Relaxed structures: P63/mmc AgCoO2(10-10) on Fd-3m Ge(110)

2 cells of AgCoO2(10-10) on 3 of Ge(110), with [1-210] along [001]; the film is strained by −0.8% and −2.0% in the plane and +1.1% along its normal. The learned potential PET-MAD placed the film on the substrate, for up to three pairs of terminations. DFT then relaxed up to 6 Å on each side of the interface, with the rest of the substrate held and the rest of the film rigid, and the same atoms of each slab alone.

The interface (36 Ag, 36 Co, 66 Ge, 6 H and 72 O atoms), relaxed in r2SCAN+rVV10:
216
Lattice="0 5.658 0 -12.0024 0 0 0 0 57.6" pbc="T T F"
H -11.991 1.942 6.568
H -7.991 1.942 6.568
H -3.99 1.942 6.568
H -10.001 5.136 6.564
H -6 5.136 6.564
H -1.999 5.136 6.564
Ge -11.999 2.852 7.81
Ge -7.998 2.852 7.81
Ge -3.997 2.852 7.81
Ge -9.998 4.229 7.81
Ge -5.997 4.229 7.81
Ge -1.997 4.229 7.81
Ge -9.998 0.001 9.781
Ge -5.998 0.001 9.781
Ge -1.997 0.001 9.781
Ge -11.998 1.418 9.781
Ge -7.998 1.418 9.781
Ge -3.997 1.418 9.781
Ge -12.001 2.829 11.784
Ge -8 2.829 11.784
Ge -3.999 2.829 11.784
Ge -9.999 4.246 11.783
Ge -5.999 4.246 11.783
Ge -1.998 4.246 11.783
Ge -10.002 0 13.784
Ge -6.001 0 13.784
Ge -2 0 13.784
Ge -8.002 1.415 13.784
Ge -4.001 1.415 13.784
Ge 0 1.415 13.784
Ge -8.002 2.829 15.785
Ge -4.001 2.829 15.785
Ge 0 2.829 15.785
Ge -10.002 4.244 15.785
Ge -6.001 4.244 15.785
Ge -2 4.244 15.785
Ge -10.002 0 17.785
Ge -6.001 0 17.785
Ge -2 0 17.785
Ge -8.002 1.415 17.785
Ge -4.001 1.415 17.785
Ge 0 1.415 17.785
Ge -8.002 2.829 19.785
Ge -4.001 2.829 19.785
Ge 0 2.829 19.785
Ge -10.002 4.244 19.785
Ge -6.001 4.244 19.785
Ge -2 4.244 19.785
Ge -10.002 0 21.786
Ge -6.001 0 21.786
Ge -2 0 21.786
Ge -8.002 1.415 21.786
Ge -4.001 1.415 21.786
Ge 0 1.415 21.786
Ge -8.003 2.895 23.73
Ge -3.974 2.802 23.819
Ge -0.03 2.802 23.82
Ge -10.058 4.248 23.794
Ge -5.949 4.248 23.794
Ge -2.002 4.244 23.783
Ge -8.004 1.289 25.59
Ge -10.094 0.077 25.756
Ge -5.914 0.078 25.756
Ge -2.003 5.561 25.829
Ge -3.883 1.458 25.894
Ge -0.122 1.458 25.894
Ge -8.006 2.946 27.268
Ge -10.21 4.008 27.48
Ge -5.801 4.007 27.478
Ge -3.748 2.81 27.987
Ge -0.261 2.809 27.988
Ge -2.004 4.606 28.085
O -10.085 1.367 29.375
Ag -8.007 1.411 29.384
O -5.929 1.367 29.372
O -10.091 4.3 29.36
O -5.922 4.301 29.357
Ag -8.006 4.296 29.613
Co -11.049 2.793 30.117
Co -4.965 2.793 30.114
Co -10.992 0.028 30.233
Co -5.022 0.029 30.231
Ag -2.006 1.425 30.844
Ag -2.006 4.284 30.873
O -11.944 1.421 31.024
O -4.072 1.421 31.022
O -11.949 4.229 31.013
O -4.066 4.23 31.011
O -5.956 2.836 31.848
O -10.091 5.653 31.846
O -5.926 5.653 31.842
Ag -8.008 0.041 31.924
O -10.06 2.836 31.852
Ag -8.008 2.823 31.932
Co -11.011 1.424 32.677
Co -5.007 1.424 32.674
Co -11.014 4.237 32.668
Co -5.003 4.237 32.664
Ag -2.008 2.833 33.435
O -11.95 0.004 33.507
O -4.068 0.004 33.505
Ag -2.008 0.006 33.453
O -11.943 2.83 33.508
O -4.076 2.83 33.506
O -10.073 1.415 34.333
O -5.946 1.415 34.329
O -5.946 4.25 34.326
O -10.073 4.251 34.331
Ag -8.01 1.418 34.373
Ag -8.009 4.247 34.361
Co -11.011 0.005 35.163
Co -5.01 0.003 35.16
Co -11.011 2.834 35.163
Co -5.01 2.832 35.16
O -11.953 1.411 36.002
O -4.071 1.424 36.001
Ag -2.011 1.406 35.998
O -11.953 4.24 36.002
Ag -2.011 4.235 35.998
O -4.071 4.253 36.001
O -10.072 0.012 36.821
O -10.072 2.841 36.821
Ag -8.012 2.818 36.821
O -5.952 2.828 36.817
Ag -8.012 5.647 36.821
O -5.952 5.657 36.817
Co -11.011 1.419 37.661
Co -5.01 1.418 37.658
Co -11.011 4.248 37.661
Co -5.01 4.247 37.658
O -4.071 0.009 38.498
O -11.953 2.826 38.499
O -4.071 2.838 38.498
Ag -2.011 2.82 38.495
Ag -2.011 5.649 38.495
O -11.953 5.655 38.499
O -10.072 1.427 39.319
Ag -8.012 1.403 39.319
O -5.952 1.413 39.315
Ag -8.012 4.232 39.319
O -5.952 4.242 39.315
O -10.072 4.256 39.319
Co -11.011 0.005 40.159
Co -5.01 0.003 40.155
Co -11.011 2.834 40.159
Co -5.01 2.832 40.155
O -11.953 1.411 40.997
O -4.071 1.424 40.996
Ag -2.011 1.406 40.993
O -11.953 4.24 40.997
Ag -2.011 4.235 40.993
O -4.071 4.253 40.996
O -10.072 0.012 41.816
O -10.072 2.841 41.816
Ag -8.012 2.818 41.817
O -5.952 2.828 41.813
Ag -8.012 5.647 41.817
O -5.952 5.657 41.813
Co -11.011 1.419 42.656
Co -5.01 1.418 42.653
Co -11.011 4.248 42.656
Co -5.01 4.247 42.653
O -4.071 0.009 43.494
O -11.953 2.826 43.495
O -4.071 2.838 43.494
Ag -2.011 2.82 43.491
Ag -2.011 5.649 43.491
O -11.953 5.655 43.495
O -10.072 1.427 44.314
Ag -8.012 1.403 44.315
O -5.952 1.413 44.311
Ag -8.012 4.232 44.315
O -5.952 4.242 44.311
O -10.072 4.256 44.314
Co -11.011 0.005 45.154
Co -5.01 0.003 45.151
Co -11.011 2.834 45.154
Co -5.01 2.832 45.151
O -11.945 1.419 45.991
O -4.074 1.417 45.989
Ag -2.009 1.412 46.006
O -11.945 4.248 45.991
O -4.074 4.246 45.989
Ag -2.009 4.241 46.006
O -10.064 0.004 46.799
O -5.958 0.003 46.795
O -10.064 2.833 46.799
Ag -8.011 2.826 46.834
O -5.958 2.832 46.795
Ag -8.011 5.655 46.834
Co -10.987 1.419 47.633
Co -5.035 1.417 47.629
Co -10.987 4.248 47.633
Co -5.035 4.246 47.629
O -11.926 0.005 48.444
O -4.096 0.003 48.442
O -11.926 2.834 48.444
O -4.096 2.832 48.442
Ag -2.01 2.828 48.516
Ag -2.01 5.657 48.516
O -10.072 1.417 49.319
O -5.949 1.417 49.316
O -10.072 4.246 49.319
O -5.949 4.246 49.316
Ag -8.011 1.413 49.367
Ag -8.011 4.242 49.367
Co -11.115 0.002 50.098
Co -4.905 0.002 50.095
Co -11.115 2.831 50.098
Co -4.905 2.831 50.095
O -11.944 1.416 50.925
O -4.071 1.415 50.918
O -11.944 4.245 50.925
O -4.071 4.245 50.918
Ag -2.006 1.417 51.021
Ag -2.006 4.246 51.021

The strained slab of P63/mmc AgCoO2(10-10) alone (36 Ag, 36 Co and 72 O atoms), relaxed in r2SCAN+rVV10:
144
Lattice="0 5.658 0 -12.0024 0 0 0 0 35.84" pbc="T T F"
Ag -8.009 1.425 7.027
Ag -8.009 4.254 7.027
O -10.069 1.425 7.176
O -5.949 1.425 7.172
O -10.069 4.254 7.176
O -5.948 4.253 7.172
Co -10.911 0.011 7.993
Co -5.107 0.01 7.989
Co -10.911 2.84 7.993
Co -5.108 2.839 7.989
Ag -2.008 1.423 8.726
Ag -2.008 4.252 8.726
O -11.951 1.425 8.759
O -4.068 1.425 8.756
O -11.951 4.254 8.759
O -4.068 4.253 8.756
Ag -8.01 0.009 9.517
Ag -8.01 2.838 9.517
O -10.095 0.011 9.634
O -5.924 0.01 9.63
O -10.095 2.84 9.634
O -5.924 2.839 9.63
Co -11.031 1.425 10.444
Co -4.989 1.425 10.44
Co -11.031 4.254 10.444
Co -4.989 4.254 10.44
O -11.957 0.011 11.281
O -4.064 0.011 11.279
Ag -2.009 0.007 11.252
O -11.957 2.84 11.281
O -4.063 2.84 11.279
Ag -2.009 2.836 11.252
O -10.078 1.426 12.087
Ag -8.01 1.421 12.057
O -5.942 1.425 12.083
O -10.078 4.255 12.087
Ag -8.01 4.25 12.057
O -5.942 4.254 12.083
Co -11.011 0.013 12.926
Co -5.01 0.011 12.923
Co -11.011 2.841 12.926
Co -5.01 2.84 12.923
O -11.954 1.419 13.765
O -4.071 1.432 13.764
Ag -2.011 1.413 13.761
O -11.954 4.248 13.765
Ag -2.011 4.242 13.761
O -4.071 4.261 13.764
O -10.072 0.02 14.584
O -5.952 0.006 14.581
O -10.072 2.849 14.584
Ag -8.012 2.825 14.585
O -5.952 2.835 14.581
Ag -8.012 5.654 14.585
Co -11.011 1.427 15.424
Co -5.01 1.426 15.421
Co -11.011 4.256 15.424
Co -5.01 4.255 15.421
O -11.954 0.005 16.263
O -4.071 0.017 16.262
O -11.954 2.834 16.263
O -4.071 2.846 16.262
Ag -2.011 2.828 16.259
Ag -2.011 5.657 16.259
O -10.072 1.434 17.082
Ag -8.012 1.411 17.082
O -5.952 1.421 17.078
Ag -8.012 4.24 17.082
O -5.952 4.25 17.078
O -10.072 4.263 17.082
Co -11.011 0.013 17.922
Co -5.01 0.011 17.919
Co -11.011 2.841 17.922
Co -5.01 2.84 17.919
O -11.954 1.419 18.76
O -4.071 1.432 18.759
Ag -2.011 1.413 18.756
O -11.954 4.248 18.76
Ag -2.011 4.242 18.756
O -4.071 4.261 18.759
O -10.072 0.02 19.58
O -5.952 0.006 19.576
O -10.072 2.849 19.58
Ag -8.012 2.825 19.58
O -5.952 2.835 19.576
Ag -8.012 5.654 19.58
Co -11.011 1.427 20.419
Co -5.01 1.426 20.416
Co -11.011 4.256 20.419
Co -5.01 4.255 20.416
O -11.954 0.005 21.258
O -4.071 0.017 21.257
O -11.954 2.834 21.258
O -4.071 2.846 21.257
Ag -2.011 2.828 21.254
Ag -2.011 5.657 21.254
O -10.072 1.434 22.077
Ag -8.012 1.411 22.078
O -5.952 1.421 22.074
Ag -8.012 4.24 22.078
O -5.952 4.25 22.074
O -10.072 4.263 22.077
Co -11.011 0.013 22.917
Co -5.01 0.011 22.914
Co -11.011 2.841 22.917
Co -5.01 2.84 22.914
O -11.945 1.427 23.755
O -4.074 1.425 23.753
Ag -2.009 1.42 23.77
Ag -2.009 4.249 23.77
O -11.945 4.255 23.755
O -4.074 4.254 23.753
O -10.064 0.012 24.562
Ag -8.011 0.005 24.597
O -5.958 0.011 24.558
O -10.064 2.841 24.562
Ag -8.011 2.834 24.597
O -5.958 2.84 24.558
Co -10.988 1.427 25.396
Co -5.035 1.425 25.392
Co -10.988 4.256 25.396
Co -5.035 4.254 25.392
O -11.926 0.012 26.207
O -4.097 0.011 26.205
O -11.926 2.841 26.207
O -4.097 2.84 26.205
Ag -2.01 0.006 26.279
Ag -2.01 2.836 26.279
O -10.073 1.425 27.082
Ag -8.011 1.421 27.13
O -5.95 1.425 27.079
Ag -8.011 4.25 27.13
O -10.073 4.254 27.082
O -5.95 4.253 27.079
Co -11.115 0.01 27.861
Co -4.905 0.01 27.858
Co -11.115 2.839 27.861
Co -4.905 2.839 27.858
O -11.944 1.423 28.688
O -4.072 1.423 28.681
O -11.944 4.252 28.688
O -4.072 4.252 28.681
Ag -2.006 1.425 28.784
Ag -2.006 4.254 28.784
